Relaxed crystal structures

Sr3MgO (Pm-3m), relaxed in r2SCAN+rVV10:
{"group": "Pm-3m", "cell": {"a": 5.282}, "sites": [["Sr", "3c", 0, 0.5, 0.5], ["Mg", "1a", 0, 0, 0], ["O", "1b", 0.5, 0.5, 0.5]]}

Sr2LaO3 (Immm), relaxed in r2SCAN+rVV10:
{"group": "Immm", "cell": {"a": 3.622, "b": 10.915, "c": 5.118}, "sites": [["La", "2a", 0, 0, 0], ["Sr", "4g", 0, 0.3322, 0], ["O", "2c", 0.5, 0.5, 0], ["O", "4h", 0, 0.3379, 0.5]]}

Sr2NdO3 (Immm), relaxed in r2SCAN+rVV10:
{"group": "Immm", "cell": {"a": 3.584, "b": 10.838, "c": 5.067}, "sites": [["Nd", "2a", 0, 0, 0], ["Sr", "4g", 0, 0.332, 0], ["O", "2c", 0.5, 0.5, 0], ["O", "4h", 0, 0.3412, 0.5]]}

NdO (Fm-3m), relaxed in r2SCAN+rVV10:
{"group": "Fm-3m", "cell": {"a": 5.012}, "sites": [["Nd", "4a", 0, 0, 0], ["O", "4b", 0.5, 0.5, 0.5]]}

LaO (Fm-3m), relaxed in r2SCAN+rVV10:
{"group": "Fm-3m", "cell": {"a": 5.13}, "sites": [["La", "4a", 0, 0, 0], ["O", "4b", 0.5, 0.5, 0.5]]}

Sr3NdO4 (Pm-3m), relaxed in r2SCAN+rVV10:
{"group": "Pm-3m", "cell": {"a": 5.089}, "sites": [["Nd", "1a", 0, 0, 0], ["Sr", "3c", 0, 0.5, 0.5], ["O", "1b", 0.5, 0.5, 0.5], ["O", "3d", 0.5, 0, 0]]}

Sr2YO3 (Immm), relaxed in r2SCAN+rVV10:
{"group": "Immm", "cell": {"a": 3.507, "b": 10.689, "c": 4.987}, "sites": [["Y", "2a", 0, 0, 0], ["Sr", "4g", 0, 0.3313, 0], ["O", "2c", 0.5, 0.5, 0], ["O", "4h", 0, 0.353, 0.5]]}

Sr3YO4 (C2/m), relaxed in r2SCAN+rVV10:
{"group": "C2/m", "cell": {"a": 11.815, "b": 3.537, "c": 6.181, "beta": 100.57}, "sites": [["Y", "2a", 0, 0, 0], ["Sr", "2d", 0, 0.5, 0.5], ["Sr", "4i", 0.2474, 0, 0.7504], ["O", "4i", 0.1196, 0, 0.3505], ["O", "4i", 0.6119, 0, 0.89]]}

Sr3DyO4 (C2/m), relaxed in r2SCAN+rVV10:
{"group": "C2/m", "cell": {"a": 11.803, "b": 3.533, "c": 6.176, "beta": 100.57}, "sites": [["Dy", "2a", 0, 0, 0], ["Sr", "2d", 0, 0.5, 0.5], ["Sr", "4i", 0.2473, 0, 0.7506], ["O", "4i", 0.1195, 0, 0.3498], ["O", "4i", 0.6115, 0, 0.8904]]}

Sr3YO4 (P2/c), relaxed in r2SCAN+rVV10:
{"group": "P2/c", "cell": {"a": 6.186, "b": 7.122, "c": 6.133, "beta": 109.53}, "sites": [["Y", "2e", 0, 0.1237, 0.25], ["Sr", "2e", 0, 0.6244, 0.25], ["Sr", "2f", 0.5, 0.8758, 0.25], ["Sr", "2f", 0.5, 0.3753, 0.25], ["O", "4g", 0.2237, 0.1122, 0.0022], ["O", "4g", 0.2361, 0.3571, 0.4825]]}

Sr3NdO4 (P2/c), relaxed in r2SCAN+rVV10:
{"group": "P2/c", "cell": {"a": 6.252, "b": 7.213, "c": 6.23, "beta": 109.55}, "sites": [["Nd", "2e", 0, 0.1237, 0.25], ["Sr", "2e", 0, 0.624, 0.25], ["Sr", "2f", 0.5, 0.8752, 0.25], ["Sr", "2f", 0.5, 0.3753, 0.25], ["O", "4g", 0.2395, 0.1206, 0.0008], ["O", "4g", 0.2442, 0.3676, 0.4921]]}

Sr3YO4 (I-43m), relaxed in r2SCAN+rVV10:
{"group": "I-43m", "cell": {"a": 10.063}, "sites": [["Y", "8c", 0.1243, 0.1243, 0.1243], ["Sr", "24g", 0.3745, 0.3745, 0.1254], ["O", "8c", 0.8866, 0.8866, 0.8866], ["O", "24g", 0.1242, 0.1242, 0.3581]]}

Sr3SbO (Pm-3m), relaxed in r2SCAN+rVV10:
{"group": "Pm-3m", "cell": {"a": 5.076}, "sites": [["Sr", "3c", 0, 0.5, 0.5], ["Sb", "1a", 0, 0, 0], ["O", "1b", 0.5, 0.5, 0.5]]}

Sr2LaO3 (P-3m1), relaxed in r2SCAN+rVV10:
{"group": "P-3m1", "cell": {"a": 3.607, "c": 8.994}, "sites": [["La", "1a", 0, 0, 0], ["Sr", "2d", "1/3", "2/3", 0.3356], ["O", "2d", "1/3", "2/3", 0.8326], ["O", "1b", 0, 0, 0.5]]}

Sr2LaO3 (R-3m), relaxed in r2SCAN+rVV10:
{"group": "R-3m", "cell": {"a": 3.817, "c": 55.318}, "sites": [["La", "6c", 0, 0, 0.3044], ["Sr", "6c", 0, 0, 0.416], ["Sr", "6c", 0, 0, 0.1347], ["O", "6c", 0, 0, 0.3495], ["O", "6c", 0, 0, 0.0574], ["O", "6c", 0, 0, 0.2244]]}

Sr2LaO3 (I4/mmm), relaxed in r2SCAN+rVV10:
{"group": "I4/mmm", "cell": {"a": 3.628, "c": 15.386}, "sites": [["La", "2a", 0, 0, 0], ["Sr", "4e", 0, 0, 0.3324], ["O", "2b", 0, 0, 0.5], ["O", "4e", 0, 0, 0.1645]]}

Sr2LaO3 (C2/m), relaxed in r2SCAN+rVV10:
{"group": "C2/m", "cell": {"a": 15.842, "b": 3.623, "c": 14.538, "beta": 103.16}, "sites": [["Sr", "2a", 0, 0, 0], ["Sr", "2c", 0, 0, 0.5], ["Sr", "4i", 0.0012, 0, 0.2502], ["Sr", "4i", 0.3337, 0, 0.0834], ["Sr", "4i", 0.3348, 0, 0.8352], ["La", "4i", 0.3297, 0, 0.5798], ["La", "4i", 0.3322, 0, 0.3363], ["O", "4i", 0.1616, 0, 0.544], ["O", "4i", 0.167, 0, 0.0408], ["O", "4i", 0.1673, 0, 0.2899], ["O", "4i", 0.1669, 0, 0.7884], ["O", "4i", 0.4974, 0, 0.3734], ["O", "4i", 0.4996, 0, 0.1246]]}
